Relaxed structures from a DFT study of the reaction SiHCl3(g) → SiHCl2* + Cl* (dissociative adsorption) at the two atoms of one dimer (bare Ge and bare Ge) on otherwise H-covered Si0.5Ge0.5(001)-2×1, strained to the lattice of Si (−2.0%)

They can include metastable forms and reference structures, such as a clean host or a free molecule. Learned potentials proposed many of the starting structures, and made any amorphous part.

A slab (Cl3Ge57H47Si56), relaxed in r2SCAN+rVV10 with the first 64 atoms held:
163
Lattice="15.3748 0 0 0 15.3748 0 0 0 27.5" pbc="T T F"
H 1.922 0.803 6.033
H 5.766 0.766 6
H 9.609 0.803 6.033
H 13.453 0.766 6
H 1.922 3.04 6.033
H 9.609 3.04 6.033
H 5.766 3.078 6
H 13.453 3.078 6
H 1.922 4.647 6.033
H 5.766 4.647 6.033
H 9.609 4.61 6
H 13.453 4.61 6
H 1.922 6.884 6.033
H 5.766 6.884 6.033
H 9.609 6.921 6
H 13.453 6.921 6
H 1.922 8.453 6
H 5.766 8.453 6
H 9.609 8.453 6
H 13.453 8.491 6.033
H 13.453 10.728 6.033
H 1.922 10.765 6
H 5.766 10.765 6
H 9.609 10.765 6
H 1.922 12.335 6.033
H 5.766 12.335 6.033
H 9.609 12.297 6
H 13.453 12.335 6.033
H 1.922 14.571 6.033
H 5.766 14.571 6.033
H 9.609 14.609 6
H 13.453 14.571 6.033
Si 1.922 1.922 7.018
Ge 5.766 1.922 7.018
Si 9.609 1.922 7.018
Ge 13.453 1.922 7.018
Si 1.922 5.766 7.018
Si 5.766 5.766 7.018
Ge 9.609 5.766 7.018
Ge 13.453 5.766 7.018
Ge 1.922 9.609 7.018
Ge 5.766 9.609 7.018
Ge 9.609 9.609 7.018
Si 13.453 9.609 7.018
Si 1.922 13.453 7.018
Si 5.766 13.453 7.018
Ge 9.609 13.453 7.018
Si 13.453 13.453 7.018
Si 0 1.922 8.424
Ge 3.844 1.922 8.424
Si 7.687 1.922 8.424
Ge 11.531 1.922 8.424
Ge 0 5.766 8.424
Si 3.844 5.766 8.424
Ge 7.687 5.766 8.424
Ge 11.531 5.766 8.424
Ge 0 9.609 8.424
Si 3.844 9.609 8.424
Si 7.687 9.609 8.424
Si 11.531 9.609 8.424
Ge 0 13.453 8.424
Ge 3.844 13.453 8.424
Si 7.687 13.453 8.424
Si 11.531 13.453 8.424
Si 7.678 0.001 9.781
Si 15.341 0.028 9.811
Ge 7.663 3.821 9.84
Si 11.584 3.844 9.828
Ge 15.325 3.814 9.84
Si 3.873 3.87 9.791
Si -0.001 7.687 9.817
Ge 3.85 7.69 9.819
Ge 7.678 7.713 9.848
Ge 11.544 7.718 9.843
Ge 3.855 11.498 9.839
Si 7.682 11.531 9.775
Si 11.537 11.531 9.778
Si 15.363 11.53 9.818
Ge 3.84 0 9.868
Ge 11.559 15.344 9.858
Si 1.896 7.712 11.144
Si 1.89 11.506 11.144
Si 9.602 11.545 11.094
Si 9.569 15.363 11.143
Si 1.867 0.019 11.155
Ge 1.956 3.821 11.156
Ge 9.654 3.823 11.178
Si 9.614 7.73 11.19
Si 13.428 3.807 11.294
Ge 5.726 3.852 11.315
Ge 5.756 7.697 11.344
Ge 13.496 7.705 11.294
Ge 5.812 11.514 11.296
Ge 13.448 11.543 11.258
Ge 5.802 15.369 11.298
Si 13.49 15.371 11.288
Si 9.578 13.442 12.45
Si 1.926 1.896 12.515
Si 9.589 1.874 12.499
Ge 1.92 5.796 12.518
Si 1.904 9.61 12.484
Si 9.554 9.658 12.468
Ge 1.898 13.446 12.488
Ge 9.592 5.808 12.565
Si 13.446 1.901 12.681
Ge 13.507 5.735 12.741
Si 13.5 9.626 12.709
Si 13.486 13.472 12.697
Ge 5.724 1.917 12.79
Ge 5.789 5.767 12.824
Ge 5.788 9.618 12.834
Ge 5.778 13.441 12.789
Ge 11.452 9.642 13.932
Ge 11.443 13.451 13.942
Ge 0.064 1.945 14.003
Si 3.684 1.901 14.045
Ge 11.442 1.899 13.983
Si 0.101 9.609 13.988
Si 3.686 9.603 14.009
Si 0.065 13.418 14.011
Si 3.714 13.439 14.03
Si 7.837 13.427 14.018
Ge 7.799 1.894 14.069
Ge 11.506 5.702 14.129
Si 0.122 5.773 14.066
Ge 3.737 5.8 14.122
Si 7.848 9.564 14.082
Ge 7.804 5.873 14.205
Ge 10.496 7.703 15.006
Si 0.639 11.513 15.24
Ge 3.088 3.808 15.344
Si 10.853 3.765 15.314
Si 0.655 3.859 15.294
Si 0.68 7.717 15.253
Si 3.08 7.752 15.305
Ge 3.081 11.52 15.284
Si 8.38 11.519 15.252
Ge 10.811 11.538 15.282
Ge 0.637 15.338 15.297
Ge 3.125 15.348 15.313
Si 8.396 15.311 15.286
Ge 10.826 15.345 15.305
Ge 8.427 3.836 15.385
Ge 8.126 7.8 15.774
H 0.12 7.753 16.637
H 0.066 11.489 16.618
H 7.842 11.55 16.644
H 11.481 3.68 16.663
H 0.069 3.833 16.668
H 3.596 7.82 16.703
H 3.636 11.502 16.715
H 11.446 11.536 16.68
H 3.683 15.35 16.742
H 7.835 15.284 16.668
H 11.44 15.321 16.712
H 0.053 15.355 16.717
H 3.642 3.76 16.775
H 7.911 3.761 16.831
H 13.292 5.807 16.833
Cl 12.512 8.522 17.402
Si 12.873 6.597 17.997
Cl 11.15 5.855 18.765
Cl 14.329 6.593 19.404

A slab (Cl3Ge57H47Si56), relaxed in r2SCAN+rVV10 with the first 64 atoms held:
163
Lattice="15.3748 0 0 0 15.3748 0 0 0 27.5" pbc="T T F"
H 1.922 0.803 6.033
H 5.766 0.766 6
H 9.609 0.803 6.033
H 13.453 0.766 6
H 1.922 3.04 6.033
H 9.609 3.04 6.033
H 5.766 3.078 6
H 13.453 3.078 6
H 1.922 4.647 6.033
H 5.766 4.647 6.033
H 9.609 4.61 6
H 13.453 4.61 6
H 1.922 6.884 6.033
H 5.766 6.884 6.033
H 9.609 6.921 6
H 13.453 6.921 6
H 1.922 8.453 6
H 5.766 8.453 6
H 9.609 8.453 6
H 13.453 8.491 6.033
H 13.453 10.728 6.033
H 1.922 10.765 6
H 5.766 10.765 6
H 9.609 10.765 6
H 1.922 12.335 6.033
H 5.766 12.335 6.033
H 9.609 12.297 6
H 13.453 12.335 6.033
H 1.922 14.571 6.033
H 5.766 14.571 6.033
H 9.609 14.609 6
H 13.453 14.571 6.033
Si 1.922 1.922 7.018
Ge 5.766 1.922 7.018
Si 9.609 1.922 7.018
Ge 13.453 1.922 7.018
Si 1.922 5.766 7.018
Si 5.766 5.766 7.018
Ge 9.609 5.766 7.018
Ge 13.453 5.766 7.018
Ge 1.922 9.609 7.018
Ge 5.766 9.609 7.018
Ge 9.609 9.609 7.018
Si 13.453 9.609 7.018
Si 1.922 13.453 7.018
Si 5.766 13.453 7.018
Ge 9.609 13.453 7.018
Si 13.453 13.453 7.018
Si 0 1.922 8.424
Ge 3.844 1.922 8.424
Si 7.687 1.922 8.424
Ge 11.531 1.922 8.424
Ge 0 5.766 8.424
Si 3.844 5.766 8.424
Ge 7.687 5.766 8.424
Ge 11.531 5.766 8.424
Ge 0 9.609 8.424
Si 3.844 9.609 8.424
Si 7.687 9.609 8.424
Si 11.531 9.609 8.424
Ge 0 13.453 8.424
Ge 3.844 13.453 8.424
Si 7.687 13.453 8.424
Si 11.531 13.453 8.424
Si 7.681 0.002 9.782
Si 15.341 0.028 9.811
Ge 7.66 3.819 9.838
Si 11.583 3.843 9.828
Ge 15.324 3.813 9.84
Si 3.871 3.87 9.79
Si -0.001 7.688 9.817
Ge 3.85 7.69 9.818
Ge 7.678 7.714 9.848
Ge 11.544 7.718 9.843
Ge 3.857 11.498 9.839
Si 7.684 11.53 9.778
Si 11.536 11.531 9.779
Si 15.364 11.53 9.818
Ge 3.841 0 9.867
Ge 11.559 15.344 9.859
Si 1.896 7.713 11.143
Si 1.891 11.507 11.143
Si 9.605 11.54 11.099
Si 9.571 15.365 11.147
Si 1.868 0.019 11.154
Ge 1.955 3.822 11.155
Ge 9.65 3.818 11.175
Si 9.614 7.729 11.191
Si 13.489 0 11.289
Si 13.427 3.807 11.293
Ge 5.723 3.851 11.313
Ge 5.756 7.698 11.343
Ge 13.496 7.706 11.293
Ge 5.812 11.513 11.297
Ge 13.448 11.544 11.257
Ge 5.803 15.369 11.298
Si 9.579 13.441 12.45
Si 1.926 1.897 12.513
Si 9.594 1.877 12.506
Ge 1.918 5.797 12.517
Si 1.908 9.61 12.482
Si 9.563 9.653 12.477
Ge 1.9 13.447 12.487
Ge 9.59 5.802 12.555
Si 13.443 1.904 12.686
Ge 13.507 5.735 12.738
Si 13.502 9.627 12.709
Si 13.489 13.474 12.695
Ge 5.725 1.916 12.79
Ge 5.783 5.767 12.819
Ge 5.79 9.617 12.837
Ge 5.779 13.44 12.789
Ge 11.463 9.64 13.948
Ge 11.445 13.459 13.938
Ge 0.065 1.947 14.001
Si 3.684 1.902 14.044
Ge 11.443 1.91 14.001
Si 0.104 9.61 13.983
Si 3.686 9.602 14.011
Si 0.066 13.419 14.01
Si 3.715 13.44 14.03
Si 7.838 13.427 14.019
Ge 7.799 1.894 14.07
Ge 11.499 5.701 14.111
Si 0.119 5.775 14.063
Ge 3.733 5.802 14.122
Si 7.851 9.559 14.085
Ge 7.8 5.87 14.19
Ge 10.514 7.694 15.017
Si 0.64 11.513 15.237
Ge 3.085 3.809 15.342
Si 10.847 3.785 15.328
Si 0.653 3.861 15.292
Si 0.668 7.719 15.255
Si 3.07 7.753 15.307
Ge 3.081 11.521 15.282
Si 8.385 11.518 15.251
Ge 10.818 11.547 15.28
Ge 0.638 15.341 15.295
Ge 3.125 15.349 15.311
Si 8.395 15.311 15.287
Ge 10.826 15.347 15.309
Ge 8.42 3.84 15.381
Ge 8.129 7.785 15.763
H 0.087 7.758 16.631
H 0.066 11.49 16.615
H 7.851 11.55 16.646
H 11.461 3.739 16.687
H 0.066 3.833 16.664
H 3.59 7.82 16.704
H 3.635 11.504 16.713
H 11.455 11.555 16.68
H 7.834 15.282 16.669
H 11.437 15.308 16.717
H 0.053 15.356 16.715
H 3.684 15.351 16.741
H 3.642 3.76 16.772
H 7.896 3.77 16.824
Cl 12.118 8.067 17.527
H 9.755 9.701 17.781
Si 10.693 9.015 18.673
Cl 9.736 7.624 19.785
Cl 11.641 10.347 19.869

A slab (Cl3Ge57H47Si56), relaxed in r2SCAN+rVV10 with the first 64 atoms held:
163
Lattice="15.3748 0 0 0 15.3748 0 0 0 27.5" pbc="T T F"
H 1.922 0.803 6.033
H 5.766 0.766 6
H 9.609 0.803 6.033
H 13.453 0.766 6
H 1.922 3.04 6.033
H 9.609 3.04 6.033
H 5.766 3.078 6
H 13.453 3.078 6
H 1.922 4.647 6.033
H 5.766 4.647 6.033
H 9.609 4.61 6
H 13.453 4.61 6
H 1.922 6.884 6.033
H 5.766 6.884 6.033
H 9.609 6.921 6
H 13.453 6.921 6
H 1.922 8.453 6
H 5.766 8.453 6
H 9.609 8.453 6
H 13.453 8.491 6.033
H 13.453 10.728 6.033
H 1.922 10.765 6
H 5.766 10.765 6
H 9.609 10.765 6
H 1.922 12.335 6.033
H 5.766 12.335 6.033
H 9.609 12.297 6
H 13.453 12.335 6.033
H 1.922 14.571 6.033
H 5.766 14.571 6.033
H 9.609 14.609 6
H 13.453 14.571 6.033
Si 1.922 1.922 7.018
Ge 5.766 1.922 7.018
Si 9.609 1.922 7.018
Ge 13.453 1.922 7.018
Si 1.922 5.766 7.018
Si 5.766 5.766 7.018
Ge 9.609 5.766 7.018
Ge 13.453 5.766 7.018
Ge 1.922 9.609 7.018
Ge 5.766 9.609 7.018
Ge 9.609 9.609 7.018
Si 13.453 9.609 7.018
Si 1.922 13.453 7.018
Si 5.766 13.453 7.018
Ge 9.609 13.453 7.018
Si 13.453 13.453 7.018
Si 0 1.922 8.424
Ge 3.844 1.922 8.424
Si 7.687 1.922 8.424
Ge 11.531 1.922 8.424
Ge 0 5.766 8.424
Si 3.844 5.766 8.424
Ge 7.687 5.766 8.424
Ge 11.531 5.766 8.424
Ge 0 9.609 8.424
Si 3.844 9.609 8.424
Si 7.687 9.609 8.424
Si 11.531 9.609 8.424
Ge 0 13.453 8.424
Ge 3.844 13.453 8.424
Si 7.687 13.453 8.424
Si 11.531 13.453 8.424
Si 7.681 0.002 9.783
Si 15.34 0.028 9.812
Ge 7.658 3.819 9.837
Si 11.583 3.843 9.827
Ge 15.324 3.813 9.84
Si 3.871 3.87 9.79
Si -0.001 7.688 9.817
Ge 3.85 7.69 9.818
Ge 7.678 7.714 9.848
Ge 11.544 7.718 9.843
Ge 3.857 11.498 9.839
Si 7.686 11.53 9.778
Si 11.537 11.531 9.779
Si 15.364 11.53 9.818
Ge 3.841 0 9.867
Ge 11.559 15.344 9.859
Si 1.896 7.713 11.143
Si 1.892 11.507 11.143
Si 9.606 11.54 11.101
Si 9.572 15.364 11.148
Si 1.868 0.02 11.154
Ge 1.954 3.823 11.155
Ge 9.648 3.814 11.171
Si 9.614 7.73 11.19
Si 13.489 0 11.29
Si 13.427 3.807 11.293
Ge 5.722 3.851 11.313
Ge 5.756 7.698 11.342
Ge 13.496 7.707 11.293
Ge 5.813 11.513 11.297
Ge 13.448 11.545 11.258
Ge 5.804 15.369 11.298
Si 1.926 1.897 12.513
Si 9.595 1.876 12.507
Ge 1.917 5.797 12.518
Ge 9.587 5.798 12.545
Si 1.909 9.611 12.481
Si 9.566 9.652 12.481
Ge 1.9 13.447 12.487
Si 9.58 13.44 12.452
Si 13.443 1.905 12.686
Ge 13.506 5.735 12.736
Si 13.502 9.628 12.71
Si 13.486 13.474 12.697
Ge 5.724 1.917 12.789
Ge 5.782 5.767 12.818
Ge 5.79 9.617 12.836
Ge 5.78 13.441 12.789
Ge 11.444 13.454 13.944
Ge 0.065 1.947 14.001
Si 3.684 1.902 14.044
Ge 11.444 1.911 14.003
Si 0.105 9.611 13.982
Si 3.687 9.602 14.011
Ge 11.465 9.647 13.956
Si 0.066 13.42 14.01
Si 3.716 13.441 14.029
Si 7.838 13.425 14.02
Ge 7.798 1.894 14.07
Ge 11.493 5.702 14.1
Si 0.118 5.775 14.064
Ge 3.732 5.803 14.122
Si 7.852 9.565 14.086
Ge 7.801 5.871 14.184
Ge 10.511 7.697 15.009
Si 0.641 11.514 15.237
Ge 3.085 3.809 15.342
Si 10.847 3.79 15.324
Si 0.652 3.862 15.293
Si 0.668 7.72 15.254
Si 3.071 7.754 15.307
Ge 3.082 11.521 15.282
Si 8.384 11.52 15.258
Ge 10.817 11.548 15.295
Ge 0.638 15.341 15.295
Ge 3.125 15.349 15.311
Si 8.395 15.311 15.287
Ge 10.826 15.347 15.309
Ge 8.42 3.843 15.377
Ge 8.124 7.788 15.757
H 0.089 7.76 16.631
H 0.068 11.49 16.615
H 7.84 11.553 16.648
H 0.067 3.833 16.665
H 11.459 3.753 16.685
H 3.59 7.82 16.704
H 3.637 11.504 16.713
H 11.455 11.556 16.691
H 7.833 15.283 16.669
H 11.435 15.312 16.718
H 0.053 15.356 16.716
H 3.684 15.351 16.741
H 3.641 3.761 16.773
H 7.897 3.776 16.822
Cl 12.185 7.876 17.499
H 9.733 6.765 18.525
Si 10.665 7.835 18.887
Cl 9.745 9.635 18.892
Cl 11.492 7.467 20.7
